Relaxed surfaces of TeBiRbBaO6 (F-43m)

Miller indices refer to the conventional cell with roughly a = 8.5 Å. A slab's termination, or an adsorbate's site, needn't be the most stable one. Unless it was free, the lattice is the bulk crystal's, which may come from another functional.

A (111) slab (6 Ba, 6 Bi, 36 O, 6 Rb and 6 Te atoms), relaxed in r2SCAN+rVV10 with the first 22 atoms held:
60
Lattice="5.997 0 0 0 10.387 0 0 0 30.5895" pbc="T T F"
Bi 2.998 1.731 12.846
Bi 0 6.925 12.846
Rb 0 0 14.071
Rb 2.998 5.194 14.071
O 1.37 2.671 14.176
O 4.627 2.671 14.176
O 0 5.045 14.176
O 1.628 7.865 14.176
O 4.369 7.865 14.176
O 2.998 10.238 14.176
Te 0 3.462 15.295
Te 2.998 8.656 15.295
O 0 1.88 16.414
O 1.37 4.253 16.414
O 4.627 4.253 16.414
O 2.998 7.074 16.414
O 1.628 9.447 16.414
O 4.369 9.447 16.414
Ba 2.998 1.731 16.519
Ba 0 6.925 16.519
Bi 0 0 17.743
Bi 2.998 5.194 17.743
Bi 0 3.47 8.204
Rb 0 7.205 8.98
Rb 2.998 1.505 9.122
O 0 1.792 9.348
O 1.547 4.265 9.305
O 4.45 4.265 9.305
O 2.998 6.664 9.302
O 1.389 9.687 9.432
O 4.608 9.687 9.432
Te 0 0.001 10.443
Te 2.998 5.188 10.399
Ba 2.998 8.635 11.257
O 2.998 3.585 11.459
O 1.598 5.907 11.529
O 4.399 5.907 11.529
O 1.331 0.908 11.585
O 4.666 0.908 11.585
O 0 8.822 11.629
Ba 0 3.453 11.696
Rb 0 3.449 18.935
O 1.353 6.078 19.117
O 4.644 6.078 19.117
O 0 8.501 19.071
Rb 2.998 8.706 19.084
O 1.596 0.996 19.213
O 4.401 0.996 19.213
O 2.998 3.371 19.361
Te 0 6.935 20.22
Te 2.998 1.721 20.324
Ba 2.998 5.583 21.274
O 1.358 7.645 21.305
O 4.639 7.645 21.305
Ba 0 10.106 21.326
O 0 5.208 21.399
O 2.998 0.254 21.453
O 1.569 2.584 21.549
O 4.428 2.584 21.549
Bi 0 3.48 22.504

A (210) slab (12 Ba, 12 Bi, 72 O, 12 Rb and 12 Te atoms), relaxed in r2SCAN+rVV10 with the first 48 atoms held:
120
Lattice="8.481 0 0 0 18.964 0 0 0 27.2784" pbc="T T F"
Rb 2.12 0.948 11.743
Ba 6.361 0.948 11.743
O 4.24 5.526 11.661
Ba 2.12 10.43 11.743
Rb 6.361 10.43 11.743
O 0 15.008 11.661
O 0 5.852 11.824
O 4.24 15.334 11.824
O 4.24 2.926 12.528
O 0 12.408 12.528
Te 0 7.586 12.691
O 1.938 7.586 12.691
Bi 4.24 7.586 12.691
O 6.543 7.586 12.691
Bi 0 17.068 12.691
O 2.303 17.068 12.691
Te 4.24 17.068 12.691
O 6.178 17.068 12.691
O 0 2.763 12.854
O 4.24 12.245 12.854
Ba 2.12 4.741 13.639
Rb 6.361 4.741 13.639
O 0 9.319 13.558
Rb 2.12 14.223 13.639
Ba 6.361 14.223 13.639
O 4.24 18.801 13.558
O 0 0.163 13.721
O 4.24 9.645 13.721
O 0 6.719 14.424
O 4.24 16.201 14.424
Te 0 1.896 14.587
O 1.938 1.896 14.587
Bi 4.24 1.896 14.587
O 6.543 1.896 14.587
Bi 0 11.378 14.587
O 2.303 11.378 14.587
Te 4.24 11.378 14.587
O 6.178 11.378 14.587
O 4.24 6.556 14.751
O 0 16.038 14.751
O 0 3.63 15.454
Rb 2.12 8.534 15.536
Ba 6.361 8.534 15.536
O 4.24 13.112 15.454
Ba 2.12 18.016 15.536
Rb 6.361 18.016 15.536
O 4.24 3.956 15.617
O 0 13.438 15.617
Rb 6.376 3.02 7.863
O 4.321 7.98 7.967
O 8.463 17.321 8.014
Ba 6.288 12.663 8.191
O 6.2 9.755 8.837
O 0.272 1.752 8.874
O 8.125 5.134 8.939
O 4.318 14.443 8.879
Bi 4.133 0.085 9.042
O 6.575 0.172 8.961
Bi 0.061 9.546 9.026
Te 4.251 9.495 8.981
O 4.134 11.365 8.988
Te 0.016 18.888 8.98
O 4.407 4.606 9.103
O 2.291 9.446 9.138
O 8.393 14.05 9.068
O 1.995 18.599 9.101
Rb 2.224 6.411 9.342
Ba 1.917 15.858 9.467
Ba 6.207 6.496 9.805
Rb 6.388 16.171 9.757
O 8.458 11.41 9.932
O 4.295 1.89 10.003
Bi 0.048 3.907 10.534
Bi 4.138 13.43 10.687
Te 4.249 3.783 10.776
O 4.334 8.889 10.753
O 1.895 13.233 10.782
O 6.536 13.191 10.792
Te 8.464 13.278 10.796
O 8.385 18.339 10.776
O 6.192 3.648 10.853
O 2.34 3.814 10.853
O 8.473 8.517 10.862
O 4.324 17.965 10.861
O 0.083 0.999 16.418
O 4.232 10.447 16.416
O 6.581 15.15 16.425
O 1.952 15.316 16.426
O 4.144 0.625 16.503
Te 4.224 5.686 16.482
O 6.135 5.731 16.496
O 2.295 5.773 16.486
O 0.093 10.075 16.526
Te 0.009 15.181 16.503
Bi 8.379 5.534 16.592
Bi 4.289 15.057 16.745
O 4.217 7.554 17.347
O 0.055 17.074 17.275
Rb 2.147 2.793 17.522
Ba 1.966 12.468 17.473
Ba 6.157 3.106 17.811
Rb 6.464 12.554 17.936
O 6.531 9.518 18.14
O 6.236 0.366 18.178
O 4.152 4.914 18.211
O 0.167 14.358 18.175
Bi 8.374 18.879 18.237
Te 4.256 0.076 18.298
O 8.375 7.6 18.291
Bi 4.301 9.418 18.252
Te 0.01 9.469 18.297
O 3.884 13.83 18.34
O 2.335 18.793 18.317
O 0.077 4.521 18.399
O 1.96 9.209 18.441
O 4.513 17.212 18.404
Ba 2.047 6.301 19.087
O 4.222 1.643 19.265
O 0.081 10.984 19.311
Rb 2.136 15.944 19.416

A (111) slab (6 Ba, 6 Bi, 36 O, 6 Rb and 6 Te atoms), relaxed in r2SCAN+rVV10 with the first 20 atoms held:
60
Lattice="5.997 0 0 0 10.387 0 0 0 29.3654" pbc="T T F"
Bi 2.998 1.731 12.846
Bi 0 6.925 12.846
Rb 0 0 14.071
Rb 2.998 5.194 14.071
O 1.37 2.671 14.176
O 4.627 2.671 14.176
O 0 5.045 14.176
O 1.628 7.865 14.176
O 4.369 7.865 14.176
O 2.998 10.238 14.176
Te 0 3.462 15.295
Te 2.998 8.656 15.295
O 0 1.88 16.414
O 1.37 4.253 16.414
O 4.627 4.253 16.414
O 2.998 7.074 16.414
O 1.628 9.447 16.414
O 4.369 9.447 16.414
Ba 2.998 1.731 16.519
Ba 0 6.925 16.519
Bi 0.001 3.874 7.944
Bi 3.004 8.366 8.021
O 5.996 1.943 8.154
O 2.998 6.38 8.839
Rb 2.999 1.595 9.023
Rb 0.003 6.927 9.244
O 1.605 9.127 9.237
O 4.393 9.125 9.251
O 1.557 4.118 9.411
O 4.442 4.12 9.411
Te 2.999 5.129 10.336
Te 0.001 10.369 10.358
O 1.647 6.081 11.317
O 4.349 6.084 11.315
O 1.407 0.874 11.4
O 4.594 0.87 11.402
O 0.007 8.856 11.529
O 3.001 3.688 11.583
Ba 0.001 3.435 11.739
Ba 2.998 8.686 11.689
Bi 3.038 5.212 17.738
Bi 5.949 0.034 17.833
O 2.958 3.396 18.726
O 4.635 5.974 18.797
O 1.573 6.087 18.765
O 5.704 8.349 18.8
O 4.35 1.04 18.894
O 1.634 0.979 18.975
Rb 0.019 3.551 19.02
Rb 2.762 8.718 19.141
Te 3.007 1.75 20.208
Te 5.625 7.185 20.341
O 0.201 5.579 21.042
O 1.601 2.592 21.131
O 4.334 2.751 21.067
O 4.001 7.384 21.144
O 3.166 0.236 21.25
Ba 2.791 5.052 21.258
O 0.703 8.363 21.261
Ba 5.977 0.512 21.54

A (100) slab (3 Ba, 3 Bi, 18 O, 3 Rb and 3 Te atoms), relaxed in r2SCAN+rVV10 with the first 10 atoms held:
30
Lattice="5.997 0 0 0 5.997 0 0 0 26.6836" pbc="T T F"
O 2.998 2.998 12.19
Rb 2.998 0 12.373
Ba 0 2.998 12.373
O 0 0 12.555
Te 0 0 14.493
O 1.37 1.37 14.493
O 4.627 1.37 14.493
Bi 2.998 2.998 14.493
O 1.37 4.627 14.493
O 4.627 4.627 14.493
O 0 0 8.045
Rb 0 2.998 8.038
Ba 2.998 0 8.34
O 2.998 2.998 8.303
Bi 0 0 10.123
O 1.63 1.617 10.249
O 4.367 1.617 10.249
Te 2.998 2.998 10.208
O 1.63 4.38 10.249
O 4.367 4.38 10.249
O 0 0 16.57
Ba 2.998 0 16.615
Rb 0 2.998 16.62
O 2.998 2.998 16.711
Te 2.998 2.998 18.576
Bi 0 0 18.745
O 1.661 1.603 18.675
O 4.336 1.603 18.675
O 1.661 4.394 18.675
O 4.336 4.394 18.675

A (110) slab (4 Ba, 4 Bi, 24 O, 4 Rb and 4 Te atoms), relaxed in r2SCAN+rVV10:
40
Lattice="5.997 0 0 0 8.481 0 0 0 27.636" pbc="T T F"
O 1.432 8.434 8.212
O 4.565 8.434 8.212
Rb 2.998 2.031 9.039
Ba 2.998 6.715 9.264
Te 0 0.012 9.375
Bi 0 4.266 9.4
O 0 6.464 9.505
O 0 1.969 9.626
O 1.635 4.242 10.71
O 4.362 4.242 10.71
O 1.351 8.456 10.89
O 4.646 8.456 10.89
O 2.998 2.314 12.1
O 2.998 6.154 12.127
Te 2.998 4.237 12.183
Bi 2.998 0.009 12.307
Ba 0 2.054 12.336
Rb 0 6.384 12.386
O 1.616 4.212 13.49
O 4.381 4.212 13.49
O 1.383 8.453 14.146
O 4.614 8.453 14.146
Rb 2.998 2.144 15.25
Bi 0 4.249 15.329
Ba 2.998 6.294 15.3
O 0 1.914 15.509
O 0 6.554 15.536
Te 0 8.477 15.453
O 1.647 4.216 16.746
O 4.35 4.216 16.746
O 1.364 0.002 16.926
O 4.633 0.002 16.926
O 2.998 6.21 18.01
O 2.998 2.223 18.132
Bi 2.998 0.026 18.236
Te 2.998 4.253 18.261
Ba 0 2.474 18.372
Rb 0 6.272 18.597
O 1.566 4.193 19.424
O 4.431 4.193 19.424
